Relaxed structures: I4/mmm XeF2(101) on P-4m2 Ga2AsP(100) [zincblende (110)]

4 cells of XeF2(101) on 3 of Ga2AsP(100), with [010] along [010]; the film is strained by +2.4% and −4.9% in the plane and +0.1% along its normal. The learned potential PET-MAD placed the film on the substrate, for up to three pairs of terminations. DFT then relaxed up to 6 Å on each side of the interface, with the rest of the substrate held and the rest of the film rigid, and the same atoms of each slab alone.

The interface (18 As, 48 F, 36 Ga, 18 P and 24 Xe atoms), relaxed in r2SCAN+rVV10:
144
Lattice="3.9122 0 0 0 16.6834 0 0 0 60.48" pbc="T T F"
As 0 0.17 7.705
As 0 5.731 7.705
As 0 11.292 7.705
Ga 1.956 4.547 8.44
Ga 1.956 10.108 8.44
Ga 1.956 15.67 8.44
Ga 0.007 1.435 9.826
Ga 0.007 6.996 9.826
Ga 0.007 12.557 9.826
P 1.962 2.784 9.974
P 1.962 8.345 9.974
P 1.962 13.906 9.974
As 0.004 0.038 11.866
Ga 1.96 4.15 11.924
As 0.004 5.599 11.866
Ga 1.96 9.711 11.924
As 0.004 11.16 11.866
Ga 1.96 15.273 11.924
Ga 0 1.439 13.851
P 1.956 2.781 13.851
Ga 0 7 13.851
P 1.956 8.342 13.851
Ga 0 12.561 13.851
P 1.956 13.903 13.851
As 0 0 15.807
Ga 1.956 4.122 15.807
As 0 5.561 15.807
Ga 1.956 9.683 15.807
As 0 11.122 15.807
Ga 1.956 15.244 15.807
Ga 0 1.439 17.764
P 1.956 2.781 17.764
Ga 0 7 17.764
P 1.956 8.342 17.764
Ga 0 12.561 17.764
P 1.956 13.903 17.764
As 0 0 19.72
Ga 1.956 4.122 19.72
As 0 5.561 19.72
Ga 1.956 9.683 19.72
As 0 11.122 19.72
Ga 1.956 15.244 19.72
Ga 0 1.439 21.676
P 1.956 2.781 21.676
Ga 0 7 21.676
P 1.956 8.342 21.676
Ga 0 12.561 21.676
P 1.956 13.903 21.676
As 0 0 23.632
Ga 1.956 4.122 23.632
As 0 5.561 23.632
Ga 1.956 9.683 23.632
As 0 11.122 23.632
Ga 1.956 15.244 23.632
Ga 0.005 1.456 25.573
P 1.961 2.778 25.594
Ga 0.003 7.006 25.611
P 1.96 8.348 25.576
Ga 0.007 12.498 25.633
P 1.962 13.867 25.551
Ga 1.959 4.311 27.395
Ga 1.968 15.175 27.481
As 0.015 11.041 27.562
As 0.01 16.64 27.561
As 0.004 5.682 27.66
Ga 1.973 9.547 27.651
Ga 3.904 1.554 29.341
P 1.949 2.837 29.339
P 1.978 13.791 29.377
Ga 0.024 12.443 29.522
Ga 0.031 7.263 29.688
P 1.987 8.537 29.7
F 1.955 3.756 30.626
F 1.97 14.855 30.601
F 0.043 5.96 30.926
F 0.062 11.804 31.172
Xe 3.839 0.607 32.101
F 1.75 3.008 33.341
Xe 1.502 9.048 33.34
F 1.726 15.015 33.459
Xe 2.771 4.756 33.599
Xe 2.735 13.261 33.696
F 3.776 6.426 33.975
F 3.728 11.586 34.07
F 2.863 0.56 36.116
F 0.864 4.763 36.186
F 0.859 13.146 36.245
F 2.956 8.987 36.269
Xe 0.891 3.032 37.199
Xe 2.909 7.231 37.211
Xe 0.887 11.368 37.203
Xe 2.862 15.536 37.172
F 0.912 1.295 38.214
F 2.869 5.466 38.214
F 0.912 9.637 38.214
F 2.869 13.807 38.214
F 2.873 2.816 39.808
F 0.916 6.987 39.808
F 2.873 11.158 39.808
F 0.916 15.329 39.808
Xe 2.867 1.03 40.781
Xe 0.911 5.201 40.781
Xe 2.867 9.372 40.781
Xe 0.911 13.543 40.781
F 0.912 3.423 41.766
F 2.869 7.594 41.766
F 0.912 11.764 41.766
F 2.869 15.935 41.766
F 0.916 0.773 43.361
F 2.873 4.944 43.361
F 0.916 9.115 43.361
F 2.873 13.285 43.361
Xe 2.867 3.158 44.333
Xe 0.911 7.329 44.333
Xe 2.867 11.5 44.333
Xe 0.911 15.671 44.333
F 2.869 1.38 45.319
F 0.912 5.551 45.319
F 2.869 9.722 45.319
F 0.912 13.892 45.319
F 0.916 2.901 46.913
F 2.873 7.072 46.913
F 0.916 11.243 46.913
F 2.873 15.413 46.913
Xe 0.909 1.175 47.967
Xe 2.865 5.346 47.967
Xe 0.909 9.517 47.967
Xe 2.865 13.688 47.967
F 2.866 3.625 49.046
F 0.909 7.796 49.046
F 2.866 11.967 49.046
F 0.909 16.138 49.046
F 2.874 1.127 50.602
F 0.918 5.298 50.602
F 2.874 9.469 50.602
F 0.918 13.64 50.602
Xe 0.912 3.563 51.657
Xe 2.869 7.734 51.657
Xe 0.912 11.905 51.657
Xe 2.869 16.075 51.657
F 0.915 1.856 52.736
F 2.871 6.026 52.736
F 0.915 10.197 52.736
F 2.871 14.368 52.736

The strained slab of I4/mmm XeF2(101) alone (48 F and 24 Xe atoms), relaxed in r2SCAN+rVV10:
72
Lattice="3.9122 0 0 0 16.6834 0 0 0 33.6" pbc="T T F"
F 0.905 2.417 6.682
F 2.859 6.583 6.688
F 0.907 10.754 6.68
F 2.865 14.927 6.685
Xe 0.908 0.702 7.719
Xe 2.862 4.872 7.727
Xe 0.911 9.04 7.719
Xe 2.866 13.217 7.727
F 2.864 3.139 8.763
F 0.913 7.313 8.76
F 2.869 11.485 8.761
F 0.911 15.658 8.758
F 0.911 4.734 10.347
F 2.866 8.899 10.341
F 2.863 0.564 10.353
F 0.911 13.075 10.353
Xe 0.919 3.015 11.401
Xe 2.875 7.186 11.403
Xe 0.92 11.362 11.407
Xe 2.875 15.524 11.398
F 0.927 1.299 12.452
F 2.883 5.47 12.452
F 0.927 9.641 12.452
F 2.883 13.812 12.452
F 2.887 2.82 14.046
F 0.931 6.991 14.046
F 2.887 11.162 14.046
F 0.931 15.333 14.046
Xe 2.882 1.034 15.018
Xe 0.925 5.205 15.018
Xe 2.882 9.376 15.018
Xe 0.925 13.547 15.018
F 0.927 3.427 16.004
F 2.883 7.598 16.004
F 0.927 11.769 16.004
F 2.883 15.94 16.004
F 0.931 0.777 17.598
F 2.887 4.948 17.598
F 0.931 9.119 17.598
F 2.887 13.29 17.598
Xe 2.882 3.162 18.571
Xe 0.925 7.333 18.571
Xe 2.882 11.504 18.571
Xe 0.925 15.675 18.571
F 2.883 1.384 19.556
F 0.927 5.555 19.556
F 2.883 9.726 19.556
F 0.927 13.896 19.556
F 0.931 2.905 21.151
F 2.887 7.076 21.151
F 0.931 11.247 21.151
F 2.887 15.417 21.151
Xe 0.923 1.179 22.205
Xe 2.879 5.35 22.205
Xe 0.923 9.521 22.205
Xe 2.879 13.692 22.205
F 2.88 3.629 23.283
F 0.924 7.8 23.283
F 2.88 11.971 23.283
F 0.924 16.142 23.283
F 2.888 1.132 24.84
F 0.932 5.302 24.84
F 2.888 9.473 24.84
F 0.932 13.644 24.84
Xe 0.927 3.567 25.895
Xe 2.883 7.738 25.895
Xe 0.927 11.909 25.895
Xe 2.883 16.079 25.895
F 0.929 1.86 26.973
F 2.885 6.031 26.973
F 0.929 10.201 26.973
F 2.885 14.372 26.973

The interface (18 As, 48 F, 36 Ga, 18 P and 24 Xe atoms), relaxed in r2SCAN+rVV10:
144
Lattice="3.9122 0 0 0 16.6834 0 0 0 60.48" pbc="T T F"
P 1.956 2.947 7.869
P 1.956 8.508 7.869
P 1.956 14.069 7.869
Ga 3.911 1.808 8.41
Ga 3.911 7.369 8.41
Ga 3.911 12.93 8.41
Ga 1.962 4.116 9.936
Ga 1.962 9.678 9.936
Ga 1.962 15.239 9.936
As 0.005 5.553 9.98
As 0.005 11.114 9.98
As 0.005 16.675 9.98
P 1.958 2.796 11.937
P 1.958 8.357 11.937
P 1.958 13.918 11.937
Ga 0.002 1.444 11.951
Ga 0.002 7.005 11.951
Ga 0.002 12.566 11.951
As 0 0 13.898
Ga 1.956 4.122 13.898
As 0 5.561 13.898
Ga 1.956 9.683 13.898
As 0 11.122 13.898
Ga 1.956 15.244 13.898
Ga 0 1.439 15.854
P 1.956 2.781 15.854
Ga 0 7 15.854
P 1.956 8.342 15.854
Ga 0 12.561 15.854
P 1.956 13.903 15.854
As 0 0 17.81
Ga 1.956 4.122 17.81
As 0 5.561 17.81
Ga 1.956 9.683 17.81
As 0 11.122 17.81
Ga 1.956 15.244 17.81
Ga 0 1.439 19.766
P 1.956 2.781 19.766
Ga 0 7 19.766
P 1.956 8.342 19.766
Ga 0 12.561 19.766
P 1.956 13.903 19.766
As 0 0 21.722
Ga 1.956 4.122 21.722
As 0 5.561 21.722
Ga 1.956 9.683 21.722
As 0 11.122 21.722
Ga 1.956 15.244 21.722
Ga 0 1.439 23.679
P 1.956 2.781 23.679
Ga 0 7 23.679
P 1.956 8.342 23.679
Ga 0 12.561 23.679
P 1.956 13.903 23.679
Ga 1.954 9.729 25.62
Ga 1.956 15.188 25.648
As 3.909 16.622 25.571
Ga 1.945 4.121 25.652
As 3.903 5.571 25.681
As 0 11.168 25.678
Ga 3.882 1.366 27.486
P 1.921 2.696 27.584
Ga 3.899 7.135 27.579
P 1.947 8.436 27.621
P 1.982 13.878 27.604
Ga 0.029 12.489 27.774
As 3.815 5.409 29.336
Ga 2.004 10.025 29.418
As 0 16.592 29.424
Ga 1.864 3.981 29.57
Ga 1.958 15.163 29.594
As 0.05 11.336 29.905
F 0.027 1.272 30.557
F 3.72 6.203 30.924
F 1.966 14.028 30.939
F 2.271 8.73 30.952
Xe 1.982 3.259 32.179
Xe 1.419 7.902 32.764
F 3.395 10.303 33.102
Xe 3.832 16.394 33.306
Xe 2.434 12.098 33.399
F 1.509 13.804 33.735
F 0.525 6.983 34.243
F 2.168 2.675 34.326
F 2.332 8.424 35.808
F 0.275 4.327 35.901
F 0.367 12.632 35.923
F 2.155 0.169 35.993
Xe 0.284 2.56 36.849
Xe 2.299 6.691 36.889
Xe 0.326 10.912 36.966
Xe 2.207 15.125 36.972
F 0.297 0.832 37.947
F 2.253 5.003 37.947
F 0.297 9.174 37.947
F 2.253 13.345 37.947
F 2.257 2.353 39.542
F 0.301 6.524 39.542
F 2.257 10.695 39.542
F 0.301 14.866 39.542
Xe 2.252 0.567 40.514
Xe 0.296 4.738 40.514
Xe 2.252 8.909 40.514
Xe 0.296 13.08 40.514
F 0.297 2.96 41.5
F 2.253 7.131 41.5
F 0.297 11.302 41.5
F 2.253 15.472 41.5
F 0.301 0.31 43.094
F 2.257 4.481 43.094
F 0.301 8.652 43.094
F 2.257 12.823 43.094
Xe 2.252 2.695 44.066
Xe 0.296 6.866 44.066
Xe 2.252 11.037 44.066
Xe 0.296 15.207 44.066
F 2.253 0.917 45.052
F 0.297 5.088 45.052
F 2.253 9.259 45.052
F 0.297 13.429 45.052
F 0.301 2.438 46.646
F 2.257 6.609 46.646
F 0.301 10.78 46.646
F 2.257 14.95 46.646
Xe 0.293 0.712 47.701
Xe 2.249 4.883 47.701
Xe 0.293 9.054 47.701
Xe 2.249 13.225 47.701
F 2.25 3.162 48.779
F 0.294 7.333 48.779
F 2.25 11.504 48.779
F 0.294 15.675 48.779
F 2.259 0.664 50.335
F 0.302 4.835 50.335
F 2.259 9.006 50.335
F 0.302 13.177 50.335
Xe 0.297 3.1 51.39
Xe 2.253 7.271 51.39
Xe 0.297 11.441 51.39
Xe 2.253 15.612 51.39
F 0.3 1.393 52.469
F 2.256 5.564 52.469
F 0.3 9.734 52.469
F 2.256 13.905 52.469
